Relaxed structures from a DFT study of HfBr4 adsorbed on bare θ-TaN(0001), ending in Ta

They can include metastable forms and reference structures, such as a clean host or a free molecule. Learned potentials proposed many of the starting structures, and made any amorphous part.

A slab (Br4HfN36Ta48), relaxed in r2SCAN+rVV10 with the first 36 atoms held:
89
Lattice="10.1499 0 0 -5.0749 8.79 0 0 0 30" pbc="T T F"
Ta 0 0 5
Ta 5.075 0 5
Ta 2.537 1.465 5
Ta 7.612 1.465 5
Ta 0 2.93 5
Ta 5.075 2.93 5
Ta -2.537 4.395 5
Ta 2.537 4.395 5
Ta 0 5.86 5
Ta 5.075 5.86 5
Ta -2.537 7.325 5
Ta 2.537 7.325 5
N 3.383 0 6.44
N 8.458 0 6.44
N 0.846 1.465 6.44
N 5.921 1.465 6.44
N -1.692 2.93 6.44
N 3.383 2.93 6.44
N 0.846 4.395 6.44
N 5.921 4.395 6.44
N -1.692 5.86 6.44
N 3.383 5.86 6.44
N -4.229 7.325 6.44
N 0.846 7.325 6.44
Ta 0 0 7.88
Ta 5.075 0 7.88
Ta 2.537 1.465 7.88
Ta 7.612 1.465 7.88
Ta 0 2.93 7.88
Ta 5.075 2.93 7.88
Ta -2.537 4.395 7.88
Ta 2.537 4.395 7.88
Ta 0 5.86 7.88
Ta 5.075 5.86 7.88
Ta -2.537 7.325 7.88
Ta 2.537 7.325 7.88
N 3.383 0 9.329
N 8.458 -0.001 9.325
N 0.845 1.465 9.327
N 5.921 1.463 9.325
N -1.69 2.928 9.331
N 3.383 2.928 9.324
N 0.845 4.393 9.326
N 5.921 4.393 9.323
N -1.695 5.86 9.321
N 3.382 5.859 9.329
N 0.847 7.327 9.324
N 5.919 7.325 9.323
Ta 0 0.003 10.764
Ta 5.075 0 10.773
Ta 2.538 1.461 10.771
Ta 7.615 1.465 10.772
Ta -0.001 2.929 10.781
Ta 5.077 2.926 10.76
Ta 2.539 4.392 10.769
Ta 7.608 4.389 10.768
Ta -0.005 5.861 10.755
Ta 5.071 5.859 10.766
Ta -2.542 7.328 10.765
Ta 2.54 7.327 10.772
N 3.381 0.002 12.228
N 0.844 1.458 12.194
N 5.92 1.465 12.19
N 3.399 2.916 12.175
N 8.456 2.93 12.232
N 0.852 4.383 12.194
N 5.922 4.384 12.184
N -1.739 5.86 12.151
N 3.386 5.866 12.207
N 0.868 7.348 12.175
N 5.913 7.329 12.182
N 3.391 8.785 12.191
Ta 5.095 2.937 13.62
Ta 2.544 4.326 13.644
Ta -0.039 5.88 13.556
Ta 5.118 5.855 13.638
Ta 5.062 8.775 13.626
Ta 5.122 0.009 13.674
Ta 7.596 1.407 13.651
Ta 2.509 1.522 13.653
Ta 0.068 2.935 13.696
Ta -2.548 4.45 13.66
Ta -2.575 7.287 13.652
Ta 2.503 7.333 13.672
Br 3.345 0.021 15.659
Br 8.382 2.88 15.687
Br 3.452 5.795 15.81
Hf 0.862 5.265 15.989
Br -0.641 5.776 17.93

A slab (Br4HfN36Ta48), relaxed in rev-vdW-DF2 with the first 36 atoms held:
89
Lattice="10.1844 0 0 -5.0922 8.8199 0 0 0 30.102" pbc="T T F"
Ta 0 0 5.017
Ta 5.092 0 5.017
Ta 2.546 1.47 5.017
Ta 7.638 1.47 5.017
Ta 0 2.94 5.017
Ta 5.092 2.94 5.017
Ta -2.546 4.41 5.017
Ta 2.546 4.41 5.017
Ta 0 5.88 5.017
Ta 5.092 5.88 5.017
Ta -2.546 7.35 5.017
Ta 2.546 7.35 5.017
N 3.394 0 6.462
N 8.487 0 6.462
N 0.849 1.47 6.462
N 5.941 1.47 6.462
N -1.698 2.94 6.462
N 3.395 2.94 6.462
N 0.849 4.41 6.462
N 5.941 4.41 6.462
N -1.698 5.88 6.462
N 3.394 5.88 6.462
N -4.243 7.35 6.462
N 0.849 7.35 6.462
Ta 0 0 7.907
Ta 5.092 0 7.907
Ta 2.546 1.47 7.907
Ta 7.638 1.47 7.907
Ta 0 2.94 7.907
Ta 5.092 2.94 7.907
Ta -2.546 4.41 7.907
Ta 2.546 4.41 7.907
Ta 0 5.88 7.907
Ta 5.092 5.88 7.907
Ta -2.546 7.35 7.907
Ta 2.546 7.35 7.907
N 3.396 0 9.351
N 8.491 0.001 9.354
N 0.845 1.467 9.354
N 5.94 1.471 9.352
N -1.699 2.941 9.352
N 3.394 2.94 9.352
N 0.847 4.41 9.352
N 5.943 4.408 9.354
N -1.698 5.877 9.354
N 3.393 5.878 9.351
N -4.244 7.35 9.355
N 0.848 7.35 9.352
Ta 0 0 10.817
Ta 5.094 0.002 10.801
Ta 2.544 1.472 10.802
Ta 7.643 1.471 10.805
Ta -0.004 2.936 10.804
Ta 5.093 2.942 10.806
Ta -2.545 4.407 10.814
Ta 2.543 4.408 10.802
Ta -0.003 5.88 10.806
Ta 5.092 5.876 10.8
Ta -2.543 7.348 10.801
Ta 2.545 7.352 10.802
N 3.409 0.022 12.203
N 8.494 0.006 12.229
N 0.838 1.466 12.228
N 5.944 1.474 12.221
N 3.387 2.939 12.228
N 8.485 2.94 12.234
N 0.84 4.408 12.221
N 5.956 4.396 12.224
N -1.696 5.859 12.226
N 3.365 5.875 12.203
N 0.851 7.356 12.224
N 5.935 7.355 12.244
Ta 5.069 5.867 13.64
Ta -2.526 7.361 13.644
Ta 5.097 0.032 13.69
Ta 2.512 1.464 13.674
Ta 7.637 1.475 13.68
Ta 0 2.943 13.675
Ta 5.073 2.916 13.691
Ta 2.514 4.424 13.695
Ta 0.034 5.886 13.693
Ta 2.563 7.371 13.676
Ta 7.642 4.4 13.782
Ta 5.096 8.81 13.803
Br 4.201 4.393 15.803
Br -0.813 7.384 15.804
Hf 6.319 6.685 16.023
Br -2.56 4.435 16.558
Br -0.014 0.027 16.666

A slab (Br4HfN36Ta48), relaxed in vdW-DF2 with the first 36 atoms held:
89
Lattice="10.427 0 0 -5.2135 9.03 0 0 0 30.819" pbc="T T F"
Ta 0 0 5.137
Ta 5.214 0 5.137
Ta 2.606 1.505 5.137
Ta 7.82 1.505 5.137
Ta 0 3.01 5.137
Ta 5.214 3.01 5.137
Ta -2.606 4.515 5.137
Ta 2.606 4.515 5.137
Ta 0 6.02 5.137
Ta 5.213 6.02 5.137
Ta -2.606 7.525 5.137
Ta 2.606 7.525 5.137
N 3.475 0 6.616
N 8.689 0 6.616
N 0.869 1.505 6.616
N 6.083 1.505 6.616
N -1.738 3.01 6.616
N 3.475 3.01 6.616
N 0.869 4.515 6.616
N 6.083 4.515 6.616
N -1.738 6.02 6.616
N 3.475 6.02 6.616
N -4.345 7.525 6.616
N 0.869 7.525 6.616
Ta 0 0 8.095
Ta 5.214 0 8.095
Ta 2.606 1.505 8.095
Ta 7.82 1.505 8.095
Ta 0 3.01 8.095
Ta 5.214 3.01 8.095
Ta -2.606 4.515 8.095
Ta 2.606 4.515 8.095
Ta 0 6.02 8.095
Ta 5.213 6.02 8.095
Ta -2.606 7.525 8.095
Ta 2.606 7.525 8.095
N 8.693 0.001 9.576
N 0.865 1.501 9.575
N 6.081 1.505 9.574
N 3.475 3.01 9.574
N 8.688 3.011 9.574
N 0.868 4.516 9.574
N 6.085 4.514 9.577
N -1.739 6.017 9.578
N 3.475 6.018 9.573
N -4.345 7.524 9.578
N 0.868 7.525 9.574
N -1.737 9.029 9.573
Ta 5.214 0.001 11.059
Ta 2.606 1.506 11.057
Ta 7.824 1.506 11.061
Ta -0.004 3.007 11.06
Ta 5.214 3.013 11.064
Ta -2.606 4.512 11.075
Ta 2.606 4.514 11.059
Ta -0.004 6.02 11.065
Ta 5.214 6.015 11.061
Ta -2.603 7.522 11.062
Ta 2.606 7.527 11.057
Ta -5.213 9.029 11.077
N 3.49 0.019 12.484
N 8.694 0.005 12.509
N 0.86 1.502 12.507
N 6.08 1.509 12.507
N 3.467 3.008 12.507
N 8.687 3.009 12.516
N 0.862 4.518 12.507
N 6.097 4.503 12.511
N -1.739 6 12.513
N 3.448 6.014 12.485
N 0.871 7.53 12.505
N 6.079 7.525 12.54
Ta 5.217 0.042 14.026
Ta 2.568 1.5 13.996
Ta 7.821 1.509 14.006
Ta -0.001 3.01 14.001
Ta 5.193 2.976 14.026
Ta 2.566 4.533 14.031
Ta 0.044 6.021 14.028
Ta 5.189 6.009 13.984
Ta -2.587 7.539 13.988
Ta 2.627 7.55 13.997
Ta 7.831 4.494 14.12
Ta 5.217 9.021 14.135
Br 4.252 4.464 16.249
Br -0.778 7.586 16.249
Hf 6.486 6.816 16.431
Br -2.623 4.543 17.048
Br -5.181 8.976 17.22

A slab (Br4HfN36Ta48), relaxed in rev-vdW-DF2 with the first 36 atoms held:
89
Lattice="10.1844 0 0 -5.0922 8.8199 0 0 0 30.102" pbc="T T F"
Ta 0 0 5.017
Ta 5.092 0 5.017
Ta 2.546 1.47 5.017
Ta 7.638 1.47 5.017
Ta 0 2.94 5.017
Ta 5.092 2.94 5.017
Ta -2.546 4.41 5.017
Ta 2.546 4.41 5.017
Ta 0 5.88 5.017
Ta 5.092 5.88 5.017
Ta -2.546 7.35 5.017
Ta 2.546 7.35 5.017
N 3.394 0 6.462
N 8.487 0 6.462
N 0.849 1.47 6.462
N 5.941 1.47 6.462
N -1.698 2.94 6.462
N 3.395 2.94 6.462
N 0.849 4.41 6.462
N 5.941 4.41 6.462
N -1.698 5.88 6.462
N 3.394 5.88 6.462
N -4.243 7.35 6.462
N 0.849 7.35 6.462
Ta 0 0 7.907
Ta 5.092 0 7.907
Ta 2.546 1.47 7.907
Ta 7.638 1.47 7.907
Ta 0 2.94 7.907
Ta 5.092 2.94 7.907
Ta -2.546 4.41 7.907
Ta 2.546 4.41 7.907
Ta 0 5.88 7.907
Ta 5.092 5.88 7.907
Ta -2.546 7.35 7.907
Ta 2.546 7.35 7.907
N 3.397 0.001 9.357
N 0.851 1.469 9.356
N 5.941 1.467 9.357
N -1.696 2.936 9.355
N 3.394 2.942 9.36
N 0.849 4.41 9.357
N 5.936 4.408 9.352
N -1.694 5.883 9.354
N 3.391 5.879 9.357
N -4.244 7.351 9.355
N 0.848 7.35 9.361
N 3.392 8.818 9.358
Ta 5.093 -0.001 10.812
Ta 2.549 1.473 10.807
Ta 7.64 1.465 10.809
Ta 0.002 2.935 10.8
Ta 5.088 2.938 10.804
Ta 2.543 4.41 10.81
Ta 7.638 4.408 10.785
Ta 0.002 5.884 10.81
Ta 5.088 5.88 10.798
Ta 2.54 7.35 10.812
Ta -2.544 7.351 10.801
Ta 5.09 8.818 10.8
N 0.858 1.451 12.222
N 5.952 1.473 12.24
N -1.693 2.931 12.223
N 0.845 4.4 12.234
N 5.902 4.41 12.196
N -1.69 5.899 12.214
N 3.396 5.877 12.231
N 5.935 7.358 12.232
N -1.699 8.815 12.228
N 3.397 8.818 12.237
N 3.4 2.943 12.263
N 0.847 7.356 12.268
Ta 7.583 4.448 13.607
Ta 0.003 0.016 13.684
Ta 5.09 0.018 13.698
Ta 2.55 1.402 13.697
Ta 7.63 1.499 13.714
Ta 0.011 2.937 13.673
Ta 5.167 2.95 13.699
Ta 2.545 4.43 13.702
Ta -0.048 5.798 13.71
Ta 5.075 5.911 13.685
Ta 2.595 7.33 13.705
Ta -2.568 7.377 13.692
Br 3.415 2.943 15.724
Br 0.829 7.353 15.715
Br -0.787 1.585 15.959
Hf -1.46 4.197 16.028
Br -2.189 5.881 17.744

A slab (Br4HfN36Ta48), relaxed in vdW-DF2 with the first 36 atoms held:
89
Lattice="10.427 0 0 -5.2135 9.03 0 0 0 30.819" pbc="T T F"
Ta 0 0 5.137
Ta 5.214 0 5.137
Ta 2.606 1.505 5.137
Ta 7.82 1.505 5.137
Ta 0 3.01 5.137
Ta 5.214 3.01 5.137
Ta -2.606 4.515 5.137
Ta 2.606 4.515 5.137
Ta 0 6.02 5.137
Ta 5.213 6.02 5.137
Ta -2.606 7.525 5.137
Ta 2.606 7.525 5.137
N 3.475 0 6.616
N 8.689 0 6.616
N 0.869 1.505 6.616
N 6.083 1.505 6.616
N -1.738 3.01 6.616
N 3.475 3.01 6.616
N 0.869 4.515 6.616
N 6.083 4.515 6.616
N -1.738 6.02 6.616
N 3.475 6.02 6.616
N -4.345 7.525 6.616
N 0.869 7.525 6.616
Ta 0 0 8.095
Ta 5.214 0 8.095
Ta 2.606 1.505 8.095
Ta 7.82 1.505 8.095
Ta 0 3.01 8.095
Ta 5.214 3.01 8.095
Ta -2.606 4.515 8.095
Ta 2.606 4.515 8.095
Ta 0 6.02 8.095
Ta 5.213 6.02 8.095
Ta -2.606 7.525 8.095
Ta 2.606 7.525 8.095
N 3.476 0 9.579
N 0.87 1.508 9.579
N 6.08 1.503 9.577
N -1.734 3.007 9.577
N 3.473 3.011 9.583
N 0.869 4.514 9.582
N 6.079 4.512 9.573
N -1.734 6.02 9.578
N 3.472 6.019 9.578
N -4.343 7.524 9.577
N 0.868 7.525 9.584
N 3.473 9.028 9.576
Ta -2.604 4.509 11.046
Ta 5.211 0.002 11.067
Ta 2.607 1.511 11.069
Ta 7.823 1.501 11.059
Ta 0.003 3.007 11.071
Ta 5.207 3.008 11.061
Ta 2.6 4.516 11.072
Ta 0.003 6.024 11.072
Ta 5.212 6.018 11.054
Ta -2.603 7.522 11.061
Ta 2.6 7.526 11.066
Ta 5.214 9.027 11.054
N 3.466 0.001 12.515
N 0.871 1.495 12.518
N 6.085 1.51 12.51
N -1.724 2.996 12.509
N 3.474 3.017 12.546
N 0.86 4.505 12.535
N 6.054 4.508 12.483
N -1.735 6.024 12.513
N 3.478 6.023 12.514
N -4.344 7.524 12.503
N 0.872 7.548 12.543
N 3.48 9.025 12.508
Ta 0.012 0.007 13.997
Ta 5.192 0.035 14.022
Ta 2.574 1.426 14.031
Ta 7.809 1.522 14.009
Ta 5.279 3.01 14.033
Ta 7.765 4.525 13.951
Ta 2.603 4.558 14.032
Ta -0.026 5.975 14.037
Ta 5.222 6.039 14.009
Ta -2.629 7.536 14.034
Ta 2.694 7.524 14.034
Ta -0.012 2.994 14.085
Br 3.503 3.034 16.136
Br 0.935 7.636 16.128
Hf -1.378 4.79 16.458
Br -0.208 2.53 17.035
Br -2.378 6.622 17.961
